Relaxed structures from a DFT study of an N vacancy near the interface of SiO2 on the polar faces of GaN

They can include metastable forms and reference structures, such as a clean host or a free molecule. Learned potentials proposed many of the starting structures, and made any amorphous part.

A periodic cell (Ga79H6N74O73Si33, charge -1), relaxed in r2SCAN:
265
Lattice="11.4786 0 0 -0.4415 11.4701 0 0.483 -0.349 25.1699" pbc="T T T"
N 2.296 8.862 0.434
N 8.456 7.217 0.497
N 4.594 11.126 0.591
N 9.38 4.194 0.688
N 6.246 4.896 0.734
N 3.22 5.748 0.708
N 0.115 6.491 0.708
N 5.408 8.029 0.676
N 1.012 3.482 0.841
N 10.709 9.576 0.82
N 7.722 10.367 0.826
N 1.885 0.471 0.851
N 10.316 1.198 0.897
N 7.197 1.935 0.88
N 4.107 2.737 0.958
Ga 4.071 9.363 1.218
Ga 3.72 0.895 1.345
Ga 8.013 5.446 1.26
Ga 1.876 7.075 1.265
Ga 10.252 7.748 1.25
Ga 7.197 8.563 1.32
Ga 1.025 10.1 1.33
Ga 6.758 0.123 1.379
Ga 8.976 2.442 1.427
Ga 2.763 4.013 1.438
Ga 11.122 4.752 1.358
Ga 4.995 6.219 1.366
Ga 0.564 1.719 1.499
Ga 5.881 3.197 1.513
Ga 9.453 10.899 1.49
N 8.063 5.506 3.243
N 1.899 7.062 3.24
N 10.254 7.79 3.232
N 4.096 9.329 3.215
N 6.759 0.128 3.335
N 3.687 0.9 3.321
N 11.154 4.74 3.308
N 4.986 6.273 3.302
N 7.194 8.548 3.266
N 1.026 10.08 3.285
N 0.59 1.695 3.414
N 8.957 2.446 3.372
N 5.876 3.198 3.421
N 2.772 3.996 3.368
N 9.422 10.854 3.409
Ga 0.122 6.541 3.906
Ga 8.511 7.273 3.931
Ga 5.423 8.062 3.928
Ga 2.357 8.823 3.94
Ga 1.92 0.392 3.962
Ga 10.295 1.18 4.018
Ga 7.198 1.908 4.004
Ga 4.092 2.691 3.994
Ga 1.003 3.493 4.001
Ga 9.385 4.248 3.952
Ga 6.314 5.008 3.966
Ga 3.217 5.794 3.954
Ga 10.744 9.549 3.957
Ga 7.641 10.322 3.976
Ga 4.552 11.089 3.963
N 1.913 0.397 5.907
N 7.191 1.916 5.934
N 4.094 2.702 5.935
N 1.009 3.484 5.929
N 9.396 4.244 5.89
N 6.298 5.008 5.9
N 3.231 5.795 5.897
N 0.132 6.548 5.868
N 8.515 7.28 5.881
N 5.448 8.061 5.894
N 2.371 8.829 5.896
N 10.757 9.563 5.905
N 7.649 10.322 5.924
N 4.564 11.094 5.922
N 10.304 1.172 5.953
Ga 8.958 2.456 6.531
Ga 5.877 3.221 6.547
Ga 2.776 4.015 6.54
Ga 11.16 4.77 6.536
Ga 1.894 7.052 6.547
Ga 9.424 10.835 6.549
Ga 6.777 0.129 6.581
Ga 3.673 0.902 6.551
Ga 0.609 1.685 6.558
Ga 8.061 5.502 6.551
Ga 4.996 6.288 6.577
Ga 10.265 7.795 6.567
Ga 7.215 8.542 6.598
Ga 4.135 9.313 6.59
Ga 1.038 10.09 6.563
N 6.799 0.13 8.534
N 3.682 0.912 8.496
N 0.635 1.692 8.512
N 8.95 2.439 8.452
N 5.871 3.218 8.486
N 2.768 4.042 8.466
N 11.163 4.777 8.473
N 8.035 5.443 8.467
N 5.006 6.291 8.537
N 1.896 7.062 8.485
N 10.234 7.814 8.508
N 1.063 10.107 8.517
N 9.446 10.843 8.486
N 7.245 8.537 8.557
N 4.166 9.312 8.561
Ga 10.296 1.186 9.033
Ga 7.195 1.946 9.14
Ga 4.079 2.745 9.053
Ga 1.016 3.521 9.116
Ga 9.402 4.211 9.096
Ga 0.11 6.585 9.136
Ga 4.578 11.135 9.14
Ga 1.948 0.405 9.194
Ga 6.28 4.981 9.214
Ga 3.225 5.808 9.187
Ga 2.367 8.814 9.166
Ga 10.773 9.576 9.169
Ga 7.709 10.321 9.201
Ga 8.494 7.168 9.316
Ga 5.521 8.031 9.253
N 10.305 1.264 10.93
N 4.035 2.806 10.929
N 9.405 4.205 11.015
N 0.047 6.672 11.039
N 7.164 1.97 11.09
N 0.981 3.537 11.082
N 3.216 5.848 11.105
N 2.433 8.841 11.111
N 10.88 9.671 11.099
N 4.576 11.17 11.112
N 6.244 4.983 11.234
N 7.798 10.404 11.154
N 1.994 0.473 11.268
N 5.618 8.072 11.279
Ga 0.561 1.722 11.491
Ga 8.103 5.569 11.534
Ga 4.215 9.344 11.512
Ga 11.132 4.868 11.639
Ga 6.835 0.175 11.737
Ga 3.806 1.094 11.743
Ga 8.957 2.459 11.703
Ga 5.764 3.154 11.714
Ga 9.601 10.975 11.694
Ga 2.759 4.065 11.761
Ga 1.837 7.066 11.835
Ga 10.153 7.959 11.85
Ga 1.128 10.098 11.879
Ga 4.947 6.306 11.958
Ga 7.513 8.669 12.073
O 4.841 2.063 13.199
O 10.787 0.084 13.303
H 2.718 3.968 13.279
O 8.456 5.546 13.315
H 1.721 6.981 13.347
O 8.923 1.952 13.444
O 11.134 5.253 13.404
O 6.574 -0.092 13.48
O 1.401 9.745 13.635
O 4.761 6.311 13.786
O 7.191 8.979 13.832
Si 9.779 5.409 14.237
Si 9.748 0.855 14.304
Si 6.932 10.427 14.502
Si 4.867 2.468 14.796
O 6.045 3.611 14.851
O 3.218 8.134 14.863
Si 2.334 9.493 14.906
O 3.415 10.716 14.948
O 8.322 11.182 14.927
Si 3.904 6.684 15.102
O 9.749 4.115 15.218
O 9.775 6.708 15.248
O 3.403 2.998 15.25
O 2.73 5.56 15.358
O 10.585 1.615 15.473
O 0.826 3.602 15.717
O 5.261 1.261 15.786
O 5.94 10.311 15.791
Si 2.371 4.075 15.902
Si 10.767 3.14 15.998
O 7.44 5.739 15.952
Si 4.57 11.141 16.005
Si 6.78 4.248 16.155
O 1.498 9.482 16.28
Si 8.616 6.827 16.361
O 4.778 6.793 16.511
O 8.246 8.405 16.599
O 7.782 3.156 16.792
O 10.484 9.856 16.868
O 5.593 4.439 17.25
O 2.589 4.066 17.488
Si 0.479 9.563 17.499
Si 9.001 9.563 17.461
O 4.032 10.83 17.498
O 10.278 3.18 17.569
O 8.066 10.867 17.691
Si 5.255 5.923 17.813
O 9.132 6.353 17.831
Si 8.734 3.092 18.108
O 0.503 8.155 18.326
O 0.923 10.775 18.508
O 6.599 6.399 18.639
O 8.473 1.718 18.906
Si 2.728 4.831 18.882
O 4.045 5.786 18.878
Si 4.788 -0.215 19.024
Si 7.943 0.199 18.995
Si 8.124 5.911 19.024
O 9.34 9.094 18.988
O 6.353 0.139 19.107
O 8.295 4.296 19.119
O 1.439 5.768 19.16
O 3.979 1.156 19.331
Si 0.97 7.252 19.588
O 2.867 3.636 19.947
Si 1.15 -0.176 20.036
O 3.942 10.015 20.009
O 1.613 1.357 20.298
Si 3.081 2.085 20.31
O 2.242 7.975 20.274
Si 9.397 10.027 20.321
O 8.076 10.949 20.34
O 8.584 6.58 20.42
O 10.631 11.072 20.396
O 11.217 7.05 20.643
Si 2.804 9.333 20.948
O 1.585 10.393 21.051
Si 9.754 7.307 21.271
O 9.504 8.899 21.457
O 3.896 2.197 21.702
O 5.344 0.046 22.311
O 3.222 8.932 22.473
Si 4.815 1.476 22.8
O 9.636 6.719 22.804
O 5.73 8.963 23.388
O 4.918 4.478 23.493
O 11.062 4.588 23.526
O 2.326 5.05 23.549
O 1.104 7.652 23.51
O 6.034 2.24 23.559
O 9.786 2.227 23.604
O 8.358 4.398 23.618
O 6.97 6.567 23.647
O 1.129 1.196 23.725
O 7.788 -0.246 23.782
O 4.274 6.916 23.792
O 8.329 8.641 23.806
Si 2.272 8.704 23.788
Ga 5.598 10.705 23.76
O 9.915 10.658 23.804
Ga 0.757 5.898 23.921
Si 8.525 7.055 23.928
O 1.621 10.202 23.875
O 3.708 1.009 23.96
Si 9.791 3.766 24.035
Ga 6.599 4.005 23.958
Ga 10.863 0.895 24.097
Si 3.775 5.389 24.082
Si 5.732 7.566 24.078
Si 8.449 10.174 24.226
Si 2.308 0.276 24.264
H 7.653 1.55 25.024
H 1.507 3.078 24.988
H 11.144 9.349 24.973
H 4.666 2.414 25.113

A periodic cell (Ga79H6N74O73Si33, net moment 1 μB), relaxed in r2SCAN:
265
Lattice="11.4786 0 0 -0.4415 11.4701 0 0.483 -0.349 25.1699" pbc="T T T"
N 2.284 8.867 0.432
N 8.444 7.222 0.503
N 4.579 11.13 0.593
N 9.364 4.202 0.694
N 6.232 4.901 0.739
N 3.205 5.753 0.712
N 0.1 6.499 0.709
N 5.395 8.029 0.68
N 1.873 0.48 0.843
N 0.994 3.49 0.842
N 10.695 9.582 0.819
N 7.707 10.369 0.829
N 10.299 1.207 0.9
N 7.18 1.943 0.887
N 4.092 2.744 0.958
Ga 10.237 7.755 1.246
Ga 4.056 9.366 1.211
Ga 3.705 0.902 1.338
Ga 7.997 5.452 1.26
Ga 1.862 7.081 1.259
Ga 7.182 8.565 1.317
Ga 1.013 10.109 1.316
Ga 6.744 0.13 1.371
Ga 8.96 2.45 1.427
Ga 2.746 4.018 1.434
Ga 11.105 4.759 1.355
Ga 4.98 6.221 1.367
Ga 0.549 1.725 1.492
Ga 5.864 3.205 1.516
Ga 9.438 10.907 1.484
N 1.879 7.067 3.243
N 10.234 7.797 3.236
N 4.074 9.336 3.214
N 6.736 0.14 3.333
N 3.666 0.911 3.32
N 11.13 4.746 3.313
N 8.041 5.516 3.251
N 4.967 6.277 3.309
N 7.172 8.556 3.271
N 1.007 10.089 3.277
N 0.569 1.702 3.411
N 8.934 2.46 3.38
N 5.852 3.212 3.43
N 2.75 4.001 3.368
N 9.401 10.865 3.408
Ga 3.196 5.796 3.949
Ga 0.102 6.545 3.899
Ga 8.491 7.282 3.927
Ga 5.396 8.069 3.917
Ga 2.333 8.832 3.928
Ga 10.726 9.56 3.94
Ga 1.899 0.399 3.951
Ga 10.273 1.192 4.009
Ga 7.174 1.919 3.999
Ga 4.068 2.7 3.993
Ga 0.982 3.499 3.993
Ga 9.361 4.262 3.955
Ga 6.297 5.018 3.972
Ga 7.618 10.335 3.959
Ga 4.528 11.099 3.951
N 1.886 0.404 5.902
N 7.159 1.933 5.936
N 4.065 2.714 5.944
N 0.981 3.49 5.926
N 9.361 4.268 5.908
N 6.285 5.023 5.921
N 3.206 5.792 5.899
N 0.108 6.547 5.872
N 8.49 7.297 5.892
N 5.411 8.067 5.893
N 2.338 8.838 5.893
N 10.733 9.576 5.896
N 7.618 10.341 5.916
N 4.532 11.106 5.918
N 10.272 1.187 5.952
Ga 3.641 0.913 6.546
Ga 0.583 1.692 6.546
Ga 8.925 2.473 6.522
Ga 5.846 3.235 6.548
Ga 2.739 4.017 6.547
Ga 11.136 4.765 6.537
Ga 1.875 7.056 6.528
Ga 10.253 7.809 6.537
Ga 9.398 10.845 6.525
Ga 6.741 0.146 6.563
Ga 8.038 5.529 6.572
Ga 4.964 6.292 6.571
Ga 7.175 8.565 6.559
Ga 4.098 9.327 6.57
Ga 1.01 10.103 6.555
N 8.909 2.474 8.448
N 6.756 0.154 8.525
N 3.642 0.921 8.499
N 0.599 1.685 8.498
N 5.839 3.245 8.498
N 2.717 4.033 8.484
N 11.134 4.756 8.483
N 8.017 5.517 8.538
N 4.968 6.29 8.542
N 1.878 7.06 8.468
N 10.236 7.827 8.498
N 7.185 8.573 8.532
N 4.118 9.326 8.549
N 1.023 10.117 8.521
N 9.414 10.845 8.469
Ga 10.261 1.202 8.994
Ga 7.16 1.966 9.126
Ga 4.043 2.749 9.055
Ga 9.37 4.236 9.108
Ga 0.107 6.557 9.093
Ga 2.321 8.815 9.145
Ga 4.536 11.146 9.124
Ga 1.903 0.418 9.209
Ga 0.973 3.479 9.159
Ga 6.251 5.002 9.227
Ga 3.185 5.794 9.187
Ga 8.486 7.286 9.213
Ga 5.453 8.041 9.207
Ga 10.745 9.595 9.16
Ga 7.669 10.357 9.156
N 10.231 1.239 10.873
N 3.992 2.79 10.938
N 9.358 4.221 11.037
N 0.074 6.596 10.989
N 7.127 1.973 11.083
N 0.915 3.444 11.137
N 3.177 5.805 11.112
N 2.369 8.817 11.092
N 10.818 9.622 11.135
N 7.752 10.381 11.115
N 4.533 11.165 11.11
N 5.508 8.06 11.237
N 1.94 0.442 11.27
N 6.209 4.981 11.26
Ga 4.125 9.353 11.49
Ga 9.552 10.968 11.649
Ga 6.791 0.177 11.703
Ga 3.747 1.077 11.737
Ga 0.447 1.614 11.665
Ga 8.924 2.431 11.671
Ga 5.711 3.126 11.731
Ga 11.119 4.819 11.652
Ga 10.208 7.827 11.726
Ga 2.696 4.018 11.782
Ga 8.019 5.386 11.751
Ga 1.822 7.037 11.831
Ga 7.287 8.657 11.918
Ga 1.1 10.078 11.898
Ga 4.879 6.286 11.966
O 10.966 0.332 13.161
O 4.868 2.058 13.202
H 2.699 3.932 13.302
H 1.681 7 13.341
O 6.649 -0.108 13.449
O 8.977 2.016 13.438
O 11.103 5.301 13.389
O 8.412 5.448 13.476
O 1.461 9.778 13.645
O 7.3 8.944 13.707
O 4.791 6.318 13.787
Si 9.846 0.922 14.251
Si 9.805 5.4 14.31
Si 7.051 10.391 14.414
O 8.503 11.113 14.718
Si 4.932 2.446 14.81
O 6.097 3.601 14.871
O 3.208 8.092 14.867
Si 2.389 9.489 14.918
O 3.537 10.652 14.934
Si 3.927 6.662 15.114
O 3.469 2.958 15.28
O 9.841 4.12 15.288
O 2.773 5.516 15.336
O 9.795 6.725 15.272
O 10.621 1.608 15.489
O 0.896 3.549 15.735
O 6.092 10.291 15.729
O 5.362 1.219 15.759
Si 2.436 4.041 15.918
O 7.474 5.743 15.998
Si 4.701 11.095 15.979
Si 10.84 3.121 16.053
Si 6.824 4.245 16.184
O 1.548 9.52 16.285
Si 8.642 6.843 16.397
O 4.807 6.773 16.513
O 8.275 8.425 16.605
O 7.844 3.161 16.811
O 10.522 9.854 16.863
O 5.63 4.428 17.271
O 2.648 4.075 17.498
Si 0.518 9.567 17.502
Si 9.043 9.575 17.474
O 4.172 10.785 17.474
O 10.341 3.149 17.613
O 8.115 10.891 17.686
Si 5.292 5.917 17.828
O 9.172 6.38 17.86
Si 8.786 3.094 18.137
O 0.543 8.153 18.315
O 0.954 10.778 18.51
O 6.636 6.4 18.648
O 8.515 1.725 18.933
Si 2.768 4.84 18.896
O 4.083 5.798 18.892
Si 4.841 -0.225 19.012
Si 7.986 0.206 19.009
Si 8.16 5.921 19.047
O 9.383 9.106 18.996
O 6.397 0.156 19.131
O 8.348 4.308 19.132
O 1.473 5.77 19.163
O 3.997 1.136 19.284
Si 0.999 7.255 19.589
O 2.91 3.635 19.943
Si 1.185 -0.166 20.037
O 3.977 10.011 19.997
O 1.645 1.369 20.281
Si 3.122 2.077 20.282
O 2.265 7.986 20.274
Si 9.44 10.033 20.334
O 8.114 10.946 20.347
O 8.606 6.592 20.442
O 10.668 11.083 20.403
O 11.243 7.051 20.641
Si 2.837 9.342 20.946
O 1.627 10.412 21.051
Si 9.787 7.313 21.287
O 9.549 8.906 21.47
O 3.942 2.185 21.668
O 5.341 0.037 22.318
O 3.232 8.937 22.477
Si 4.824 1.473 22.797
O 9.656 6.726 22.82
O 5.732 8.961 23.395
O 4.905 4.468 23.505
O 11.059 4.582 23.537
O 1.101 7.657 23.505
O 6.038 2.237 23.565
O 9.762 2.23 23.614
O 8.351 4.414 23.625
O 2.314 5.053 23.553
O 6.968 6.568 23.649
O 1.113 1.204 23.725
O 7.779 -0.242 23.792
O 4.271 6.913 23.792
O 8.328 8.642 23.805
Si 2.268 8.711 23.779
Ga 5.592 10.7 23.765
O 9.906 10.662 23.813
O 3.695 1.027 23.947
Ga 0.746 5.904 23.916
Si 8.524 7.056 23.928
O 1.618 10.209 23.871
Si 9.779 3.771 24.039
Ga 6.592 4.006 23.956
Ga 10.848 0.902 24.094
Si 3.764 5.389 24.084
Si 5.728 7.563 24.078
Si 8.439 10.175 24.226
Si 2.299 0.287 24.252
H 7.634 1.564 25.03
H 1.488 3.09 24.988
H 11.125 9.354 24.972
H 4.652 2.423 25.113

A periodic cell (Ga79H6N74O73Si33, charge +1), relaxed in r2SCAN:
265
Lattice="11.4786 0 0 -0.4415 11.4701 0 0.483 -0.349 25.1699" pbc="T T T"
N 2.306 8.855 0.439
N 8.461 7.207 0.517
N 4.596 11.12 0.606
N 9.383 4.188 0.707
N 3.227 5.74 0.721
N 0.121 6.487 0.72
N 5.413 8.018 0.691
N 6.252 4.887 0.753
N 10.711 9.568 0.831
N 1.89 0.467 0.851
N 10.316 1.194 0.911
N 7.199 1.931 0.905
N 1.013 3.474 0.851
N 7.723 10.361 0.851
N 4.113 2.729 0.971
Ga 4.076 9.354 1.215
Ga 3.721 0.888 1.346
Ga 8.017 5.437 1.268
Ga 1.884 7.069 1.261
Ga 10.255 7.74 1.251
Ga 7.2 8.554 1.324
Ga 1.032 10.095 1.314
Ga 6.759 0.118 1.385
Ga 8.979 2.436 1.437
Ga 2.766 4.002 1.435
Ga 11.125 4.745 1.359
Ga 5.001 6.21 1.373
Ga 0.566 1.709 1.499
Ga 5.882 3.192 1.528
Ga 9.457 10.895 1.494
N 10.254 7.778 3.249
N 4.096 9.32 3.225
N 3.682 0.893 3.334
N 11.149 4.724 3.323
N 8.061 5.497 3.265
N 4.991 6.259 3.321
N 1.902 7.049 3.252
N 7.192 8.538 3.285
N 1.026 10.072 3.282
N 6.754 0.122 3.352
N 0.586 1.68 3.423
N 8.953 2.44 3.396
N 5.871 3.194 3.447
N 2.769 3.98 3.372
N 9.419 10.848 3.423
Ga 3.219 5.772 3.944
Ga 0.125 6.523 3.895
Ga 8.509 7.263 3.93
Ga 5.417 8.053 3.921
Ga 2.353 8.818 3.925
Ga 10.747 9.544 3.938
Ga 1.915 0.379 3.959
Ga 10.291 1.173 4.021
Ga 7.193 1.901 4.009
Ga 4.084 2.681 3.998
Ga 1.003 3.476 3.993
Ga 9.378 4.242 3.96
Ga 6.318 5 3.981
Ga 7.637 10.316 3.968
Ga 4.546 11.081 3.957
N 1.9 0.378 5.92
N 1.002 3.459 5.931
N 9.373 4.242 5.923
N 6.311 5 5.941
N 3.236 5.759 5.897
N 0.135 6.515 5.878
N 8.512 7.273 5.908
N 5.435 8.047 5.909
N 2.358 8.825 5.896
N 10.754 9.557 5.9
N 7.639 10.316 5.936
N 4.549 11.085 5.931
N 10.29 1.161 5.976
N 7.177 1.909 5.954
N 4.08 2.69 5.957
Ga 8.942 2.446 6.534
Ga 5.859 3.21 6.55
Ga 11.153 4.725 6.523
Ga 1.915 7.035 6.496
Ga 10.283 7.788 6.511
Ga 9.419 10.816 6.537
Ga 6.758 0.122 6.566
Ga 3.655 0.889 6.551
Ga 0.601 1.669 6.559
Ga 2.754 3.992 6.552
Ga 8.06 5.507 6.584
Ga 4.986 6.269 6.569
Ga 7.198 8.54 6.567
Ga 4.118 9.307 6.572
Ga 1.024 10.078 6.565
N 1.941 7.037 8.43
N 6.77 0.122 8.535
N 3.648 0.891 8.511
N 0.613 1.661 8.524
N 8.922 2.445 8.472
N 5.846 3.219 8.507
N 2.722 4.005 8.501
N 11.143 4.702 8.476
N 4.995 6.266 8.546
N 10.289 7.795 8.477
N 9.436 10.802 8.495
N 8.042 5.506 8.585
N 7.222 8.537 8.568
N 4.14 9.301 8.561
N 1.028 10.084 8.551
Ga 10.277 1.163 9.003
Ga 0.178 6.505 8.982
Ga 7.163 1.936 9.122
Ga 4.047 2.717 9.06
Ga 9.383 4.204 9.121
Ga 2.34 8.784 9.139
Ga 4.547 11.122 9.126
Ga 1.911 0.388 9.223
Ga 0.982 3.451 9.183
Ga 6.26 4.973 9.225
Ga 3.217 5.765 9.18
Ga 8.56 7.275 9.172
Ga 5.472 8.016 9.206
Ga 10.759 9.549 9.193
Ga 7.683 10.335 9.168
N 0.2 6.522 10.848
N 10.24 1.167 10.885
N 3.968 2.744 10.949
N 7.118 1.952 11.08
N 9.361 4.179 11.08
N 3.216 5.768 11.109
N 2.37 8.783 11.095
N 7.744 10.364 11.13
N 4.529 11.142 11.118
N 0.891 3.43 11.218
N 5.503 8.039 11.249
N 10.78 9.478 11.231
N 1.918 0.391 11.287
N 6.188 4.938 11.253
Ga 4.113 9.337 11.492
Ga 11.111 4.851 11.611
Ga 10.236 7.58 11.554
Ga 6.78 0.17 11.713
Ga 3.724 1.031 11.744
Ga 0.437 1.569 11.709
Ga 8.928 2.359 11.653
Ga 5.686 3.082 11.734
Ga 9.553 10.898 11.687
Ga 2.71 3.996 11.8
Ga 7.964 5.23 11.818
Ga 1.865 6.996 11.795
Ga 1.086 10.015 11.925
Ga 4.891 6.258 11.985
Ga 7.172 8.727 11.971
O 10.576 6.085 13.014
O 10.948 0.327 13.189
O 4.883 2.04 13.216
H 2.743 3.944 13.323
H 1.649 6.909 13.302
O 8.909 1.977 13.422
O 6.201 11.253 13.44
O 8.132 5.483 13.559
O 7.419 8.922 13.745
O 1.478 9.788 13.666
O 4.828 6.379 13.799
Si 9.592 5.648 14.242
Si 9.819 0.939 14.259
Si 7.078 10.365 14.453
Si 4.952 2.446 14.821
O 8.499 11.135 14.768
O 6.059 3.658 14.862
O 10.086 4.266 14.892
O 3.193 8.102 14.871
Si 2.396 9.511 14.949
O 3.549 10.668 14.969
Si 3.95 6.695 15.126
O 3.498 2.937 15.328
O 2.832 5.515 15.322
O 9.649 6.858 15.302
O 10.584 1.722 15.442
O 0.956 3.581 15.632
O 5.434 1.222 15.747
O 6.099 10.262 15.743
Si 10.873 3.258 15.897
Si 2.479 4.055 15.925
O 7.403 5.84 16.034
Si 4.729 11.105 16
Si 6.775 4.325 16.168
O 1.547 9.556 16.308
O 4.806 6.818 16.534
Si 8.531 6.963 16.462
O 7.885 3.285 16.699
O 8.191 8.54 16.662
O 10.513 9.878 16.857
O 5.61 4.465 17.288
O 10.334 3.41 17.431
O 2.589 4.122 17.511
Si 0.504 9.593 17.518
Si 9.036 9.663 17.499
O 4.221 10.825 17.503
O 8.128 10.989 17.678
Si 5.268 5.956 17.855
O 9.126 6.492 17.887
Si 8.816 3.219 18.037
O 0.526 8.167 18.305
O 0.924 10.796 18.538
O 6.603 6.444 18.683
O 8.602 1.832 18.817
Si 2.738 4.872 18.92
O 4.048 5.836 18.898
Si 4.89 -0.168 19.038
Si 8.027 0.332 18.991
O 9.384 9.204 19.018
O 6.435 0.288 19.134
O 8.344 4.375 19.079
Si 8.134 5.985 19.072
O 1.451 5.805 19.218
O 4.005 1.167 19.299
Si 0.992 7.308 19.604
O 2.921 3.665 19.954
O 4.048 10.048 20.011
Si 1.208 -0.132 20.069
O 2.272 8.058 20.244
O 1.649 1.413 20.282
Si 3.131 2.108 20.299
O 8.162 11.097 20.338
Si 9.44 10.113 20.37
O 8.596 6.627 20.47
O 10.711 11.099 20.496
O 11.231 7.151 20.657
Si 2.886 9.383 20.944
O 1.706 10.484 21.063
Si 9.77 7.373 21.306
O 9.47 8.958 21.487
O 3.954 2.202 21.685
O 5.358 0.044 22.326
O 3.258 8.935 22.469
Si 4.837 1.478 22.809
O 9.671 6.755 22.828
O 5.739 8.959 23.409
O 4.93 4.471 23.507
O 11.07 4.584 23.546
O 1.134 7.642 23.506
O 6.052 2.235 23.583
O 9.778 2.224 23.626
O 8.372 4.419 23.64
O 2.334 5.034 23.566
O 1.126 1.188 23.733
O 6.978 6.558 23.657
O 7.795 -0.248 23.809
O 4.279 6.91 23.804
O 8.323 8.63 23.842
Si 2.299 8.698 23.775
O 9.92 10.646 23.832
Ga 5.607 10.7 23.771
Ga 0.769 5.895 23.922
Si 8.534 7.044 23.943
O 1.643 10.194 23.878
O 3.709 1.023 23.956
Si 9.798 3.765 24.049
Ga 6.612 4.003 23.966
Ga 10.861 0.89 24.101
Si 3.784 5.38 24.09
Si 5.741 7.557 24.086
Si 8.451 10.166 24.247
Si 2.317 0.274 24.257
H 7.651 1.552 25.048
H 1.506 3.072 24.997
H 11.138 9.341 24.983
H 4.681 2.405 25.126
